Relaxed structures from a DFT study of SiMe4 adsorbed on bare NiAl(110)

They can include metastable forms and reference structures, such as a clean host or a free molecule. Learned potentials proposed many of the starting structures, and made any amorphous part.

A slab (Al32C4H12Ni32Si), relaxed in r2SCAN+rVV10 with the first 32 atoms held:
81
Lattice="11.4299 0 0 -5.7149 8.0822 0 0 0 27" pbc="T T F"
Al 1.429 0 5
Al 4.286 0 5
Al 7.144 0 5
Al 10.001 0 5
Ni 0 2.021 5
Ni 2.857 2.021 5
Ni 5.715 2.021 5
Ni 8.572 2.021 5
Al -1.429 4.041 5
Al 1.429 4.041 5
Al 4.286 4.041 5
Al 7.144 4.041 5
Ni -2.857 6.062 5
Ni 0 6.062 5
Ni 2.857 6.062 5
Ni 5.715 6.062 5
Ni 0 0 7.021
Ni 2.857 0 7.021
Ni 5.715 0 7.021
Ni 8.572 0 7.021
Al -1.429 2.021 7.021
Al 1.429 2.021 7.021
Al 4.286 2.021 7.021
Al 7.144 2.021 7.021
Ni -2.857 4.041 7.021
Ni 0 4.041 7.021
Ni 2.857 4.041 7.021
Ni 5.715 4.041 7.021
Al -4.286 6.062 7.021
Al -1.429 6.062 7.021
Al 1.429 6.062 7.021
Al 4.286 6.062 7.021
Al 1.428 0.001 9.042
Al 4.286 0.001 9.042
Al 7.144 0.001 9.042
Al 10.002 0.001 9.043
Ni 0.001 2.021 9.013
Ni 2.858 2.021 9.014
Ni 5.714 2.021 9.013
Ni 8.572 2.021 9.014
Al -1.429 4.041 9.043
Al 1.429 4.042 9.044
Al 4.286 4.042 9.042
Al 7.144 4.042 9.043
Ni -2.859 6.063 9.011
Ni 0.001 6.063 9.011
Ni 2.858 6.063 9.014
Ni 5.715 6.062 9.014
Ni 0.001 0.001 10.948
Ni 2.857 0 10.947
Ni 5.715 0 10.947
Ni 8.572 0.001 10.948
Ni -2.857 4.04 10.95
Ni 2.858 4.042 10.947
Ni 5.715 4.041 10.947
Ni -0.002 4.042 10.951
Al 1.43 2.02 11.142
Al 4.286 2.021 11.145
Al 7.141 2.018 11.14
Al 10.002 2.017 11.138
Al -4.287 6.063 11.14
Al -1.43 6.064 11.128
Al 1.43 6.064 11.139
Al 4.287 6.062 11.143
H 8.374 3.824 13.781
H 0.027 4.169 13.76
H -1.874 6.641 14.128
C 0.035 4.054 14.85
C 8.436 3.659 14.863
H 8.565 2.585 15.023
H 0.213 2.996 15.063
H 0.89 4.619 15.232
C -1.825 6.461 15.207
H 7.473 3.948 15.293
Si -1.579 4.644 15.595
H -2.756 6.838 15.639
H -1.006 7.069 15.6
C -1.537 4.405 17.452
H -1.398 3.354 17.713
H -2.468 4.741 17.916
H -0.719 4.97 17.906

A slab (Al32C4H12Ni32Si), relaxed in r2SCAN+rVV10 with the first 32 atoms held:
81
Lattice="11.4299 0 0 -5.7149 8.0822 0 0 0 27" pbc="T T F"
Al 1.429 0 5
Al 4.286 0 5
Al 7.144 0 5
Al 10.001 0 5
Ni 0 2.021 5
Ni 2.857 2.021 5
Ni 5.715 2.021 5
Ni 8.572 2.021 5
Al -1.429 4.041 5
Al 1.429 4.041 5
Al 4.286 4.041 5
Al 7.144 4.041 5
Ni -2.857 6.062 5
Ni 0 6.062 5
Ni 2.857 6.062 5
Ni 5.715 6.062 5
Ni 0 0 7.021
Ni 2.857 0 7.021
Ni 5.715 0 7.021
Ni 8.572 0 7.021
Al -1.429 2.021 7.021
Al 1.429 2.021 7.021
Al 4.286 2.021 7.021
Al 7.144 2.021 7.021
Ni -2.857 4.041 7.021
Ni 0 4.041 7.021
Ni 2.857 4.041 7.021
Ni 5.715 4.041 7.021
Al -4.286 6.062 7.021
Al -1.429 6.062 7.021
Al 1.429 6.062 7.021
Al 4.286 6.062 7.021
Al 1.429 0.001 9.042
Al 4.287 0.001 9.041
Al 7.144 0.001 9.043
Al 10.001 0.001 9.041
Ni 0 2.021 9.013
Ni 2.857 2.021 9.014
Ni 5.715 2.021 9.014
Ni 8.573 2.021 9.014
Al -1.429 4.041 9.043
Al 1.429 4.042 9.042
Al 4.286 4.042 9.044
Al 7.144 4.041 9.042
Ni -2.856 6.063 9.011
Ni 0.001 6.063 9.013
Ni 2.857 6.063 9.014
Ni 5.713 6.062 9.011
Ni -0.001 0 10.946
Ni 2.859 0 10.947
Ni 5.714 0.001 10.948
Ni 8.573 0.001 10.948
Ni 0.001 4.041 10.947
Ni 2.857 4.042 10.947
Ni -2.859 4.042 10.95
Ni 5.717 4.042 10.951
Al -1.427 2.019 11.142
Al 1.428 2.021 11.145
Al 4.285 2.02 11.142
Al 7.144 2.018 11.139
Al -4.286 6.064 11.125
Al -1.427 6.063 11.139
Al 1.429 6.063 11.143
Al 4.285 6.064 11.14
H -2.641 4.061 13.8
H 5.707 4.2 13.795
H -4.031 6.841 14.026
C -2.663 3.987 14.893
C 5.717 4.136 14.889
H 8.743 2.924 15.147
C -4.055 6.705 15.112
H 5.631 3.079 15.153
H -1.723 4.399 15.268
H 4.821 4.644 15.255
H -3.155 7.176 15.515
H -4.918 7.261 15.488
Si 7.282 4.893 15.588
C 7.27 4.747 17.454
H 7.216 3.702 17.77
H -3.255 5.177 17.891
H 6.414 5.268 17.888

A slab (Al32C4H12Ni32Si), relaxed in r2SCAN+rVV10 with the first 32 atoms held:
81
Lattice="11.4299 0 0 -5.7149 8.0822 0 0 0 27" pbc="T T F"
Al 1.429 0 5
Al 4.286 0 5
Al 7.144 0 5
Al 10.001 0 5
Ni 0 2.021 5
Ni 2.857 2.021 5
Ni 5.715 2.021 5
Ni 8.572 2.021 5
Al -1.429 4.041 5
Al 1.429 4.041 5
Al 4.286 4.041 5
Al 7.144 4.041 5
Ni -2.857 6.062 5
Ni 0 6.062 5
Ni 2.857 6.062 5
Ni 5.715 6.062 5
Ni 0 0 7.021
Ni 2.857 0 7.021
Ni 5.715 0 7.021
Ni 8.572 0 7.021
Al -1.429 2.021 7.021
Al 1.429 2.021 7.021
Al 4.286 2.021 7.021
Al 7.144 2.021 7.021
Ni -2.857 4.041 7.021
Ni 0 4.041 7.021
Ni 2.857 4.041 7.021
Ni 5.715 4.041 7.021
Al -4.286 6.062 7.021
Al -1.429 6.062 7.021
Al 1.429 6.062 7.021
Al 4.286 6.062 7.021
Al 1.428 0 9.042
Al 4.286 0 9.042
Al 7.144 0 9.042
Al 10.001 0.001 9.042
Ni -0.001 2.021 9.013
Ni 2.856 2.02 9.011
Ni 5.716 2.021 9.012
Ni 8.573 2.021 9.014
Al -1.429 4.042 9.043
Al 1.428 4.042 9.043
Al 4.287 4.042 9.042
Al 7.144 4.042 9.044
Ni -2.858 6.062 9.014
Ni -0.001 6.063 9.013
Ni 2.858 6.062 9.015
Ni 5.716 6.063 9.012
Ni 0.001 0.001 10.948
Ni 2.856 0.002 10.947
Ni 5.714 0.002 10.947
Ni 8.572 0 10.947
Ni -2.858 4.042 10.948
Ni 0 4.043 10.947
Ni 2.859 4.044 10.949
Ni 5.713 4.041 10.95
Al -1.429 2.022 11.143
Al 1.427 2.022 11.139
Al 4.286 2.02 11.128
Al 7.145 2.019 11.14
Al -4.286 6.063 11.143
Al -1.429 6.063 11.145
Al 1.426 6.066 11.14
Al 4.288 6.066 11.139
H 5.637 3.614 13.84
H 2.666 4.415 13.76
H 3.378 1.429 14.068
C 2.707 4.548 14.847
C 5.627 3.656 14.935
H 3.006 5.582 15.041
C 3.379 1.583 15.152
H 1.692 4.413 15.231
H 5.983 4.648 15.224
H 6.351 2.922 15.3
H 2.368 1.369 15.51
H 4.05 0.836 15.584
Si 3.908 3.324 15.602
C 3.913 3.509 17.465
H 4.212 4.517 17.762
H 4.607 2.807 17.933
H 2.921 3.322 17.885

A slab (Al32C4H12Ni32Si), relaxed in rev-vdW-DF2 with the first 32 atoms held:
81
Lattice="11.5225 0 0 -5.7612 8.1476 0 0 0 27.2187" pbc="T T F"
Al 1.441 0 5.04
Al 4.321 0 5.04
Al 7.202 0 5.04
Al 10.082 0 5.04
Ni 0 2.037 5.04
Ni 2.88 2.037 5.04
Ni 5.761 2.037 5.04
Ni 8.641 2.037 5.04
Al -1.441 4.074 5.04
Al 1.441 4.074 5.04
Al 4.321 4.074 5.04
Al 7.202 4.074 5.04
Ni -2.88 6.111 5.04
Ni 0 6.111 5.04
Ni 2.88 6.111 5.04
Ni 5.761 6.111 5.04
Ni 0 0 7.078
Ni 2.88 0 7.078
Ni 5.761 0 7.078
Ni 8.641 0 7.078
Al -1.441 2.037 7.078
Al 1.441 2.037 7.078
Al 4.321 2.037 7.078
Al 7.202 2.037 7.078
Ni -2.88 4.074 7.078
Ni 0 4.074 7.078
Ni 2.88 4.074 7.078
Ni 5.761 4.074 7.078
Al -4.321 6.111 7.078
Al -1.441 6.111 7.078
Al 1.441 6.111 7.078
Al 4.321 6.111 7.078
Al 1.44 0 9.119
Al 4.321 0 9.118
Al 7.201 0.001 9.118
Al 10.082 0 9.118
Ni -0.001 2.037 9.081
Ni 2.881 2.037 9.083
Ni 5.762 2.037 9.082
Ni 8.641 2.037 9.083
Al -1.441 4.074 9.119
Al 1.44 4.074 9.117
Al 4.322 4.074 9.118
Al 7.202 4.074 9.118
Ni -2.881 6.111 9.083
Ni -0.001 6.111 9.08
Ni 2.882 6.112 9.08
Ni 5.762 6.111 9.083
Ni 2.881 -0.001 11.041
Ni 5.761 -0.001 11.04
Ni 8.643 -0.001 11.04
Ni -2.881 4.074 11.041
Ni 0.002 4.074 11.042
Ni 2.88 4.071 11.04
Ni 5.761 4.073 11.04
Ni 5.76 8.147 11.042
Al 1.439 2.033 11.237
Al 4.323 2.034 11.241
Al 7.201 2.036 11.246
Al 10.081 2.036 11.243
Al -4.321 6.11 11.244
Al -1.441 6.112 11.242
Al 1.44 6.112 11.229
Al 4.321 6.11 11.241
H 3.077 3.615 13.912
H 0.001 4.201 13.901
H 2.104 6.533 14.199
C 3.003 3.474 15.004
C -0.003 4.112 15.001
H 2.786 2.409 15.189
H -0.265 3.07 15.245
C 2.057 6.381 15.29
H 3.993 3.695 15.433
H -0.81 4.758 15.382
Si 1.668 4.59 15.724
H 3.03 6.691 15.704
H 1.291 7.068 15.684
C 1.621 4.395 17.595
H 1.401 3.355 17.881
H 2.586 4.669 18.05
H 0.847 5.036 18.044

A slab (Al32C4H12Ni32Si), relaxed in vdW-DF2 with the first 32 atoms held:
81
Lattice="11.7522 0 0 -5.8761 8.3101 0 0 0 27.7614" pbc="T T F"
Al 1.469 0 5.141
Al 4.407 0 5.141
Al 7.346 0 5.141
Al 10.283 0 5.141
Ni 0 2.078 5.141
Ni 2.938 2.078 5.141
Ni 5.876 2.078 5.141
Ni 8.814 2.078 5.141
Al -1.469 4.155 5.141
Al 1.469 4.155 5.141
Al 4.407 4.155 5.141
Al 7.346 4.155 5.141
Ni -2.938 6.233 5.141
Ni 0 6.233 5.141
Ni 2.938 6.233 5.141
Ni 5.876 6.233 5.141
Ni 0 0 7.219
Ni 2.938 0 7.219
Ni 5.876 0 7.219
Ni 8.814 0 7.219
Al -1.469 2.078 7.219
Al 1.469 2.078 7.219
Al 4.407 2.078 7.219
Al 7.346 2.078 7.219
Ni -2.938 4.155 7.219
Ni 0 4.155 7.219
Ni 2.938 4.155 7.219
Ni 5.876 4.155 7.219
Al -4.407 6.233 7.219
Al -1.469 6.233 7.219
Al 1.469 6.233 7.219
Al 4.407 6.233 7.219
Ni -0.002 6.234 9.249
Ni 2.94 6.234 9.249
Al 1.469 0.001 9.313
Al 4.406 0.001 9.312
Al 7.345 0.002 9.312
Al 10.284 0.001 9.312
Ni 0 2.078 9.251
Ni 2.938 2.078 9.252
Ni 5.876 2.078 9.252
Ni 8.814 2.078 9.252
Al -1.47 4.156 9.312
Al 1.469 4.155 9.31
Al 4.408 4.156 9.312
Al 7.345 4.155 9.312
Ni -2.939 6.234 9.252
Ni 5.877 6.234 9.253
Ni -0.001 0.001 11.281
Ni 2.938 0.001 11.281
Ni 5.874 0.001 11.279
Ni 8.816 0.001 11.28
Ni -2.939 4.156 11.28
Ni 0 4.156 11.278
Ni 2.937 4.156 11.28
Ni 5.876 4.156 11.281
Al -1.47 2.078 11.475
Al 1.469 2.076 11.473
Al 4.408 2.078 11.478
Al 7.344 2.078 11.48
Al -4.407 6.234 11.478
Al -1.47 6.234 11.474
Al 1.469 6.234 11.456
Al 4.407 6.234 11.476
H -0.295 4.085 14.328
H 2.869 4.139 14.338
H 1.223 6.849 14.506
C -0.262 4.023 15.42
C 2.835 4.086 15.431
C 1.231 6.736 15.594
H -0.263 2.962 15.69
H 2.881 3.028 15.71
H -1.189 4.462 15.803
H 3.739 4.57 15.813
H 0.34 7.242 15.979
H 2.107 7.274 15.971
Si 1.267 4.909 16.111
C 1.264 4.796 18.003
H 1.29 3.755 18.338
H 0.369 5.258 18.428
H 2.133 5.303 18.432
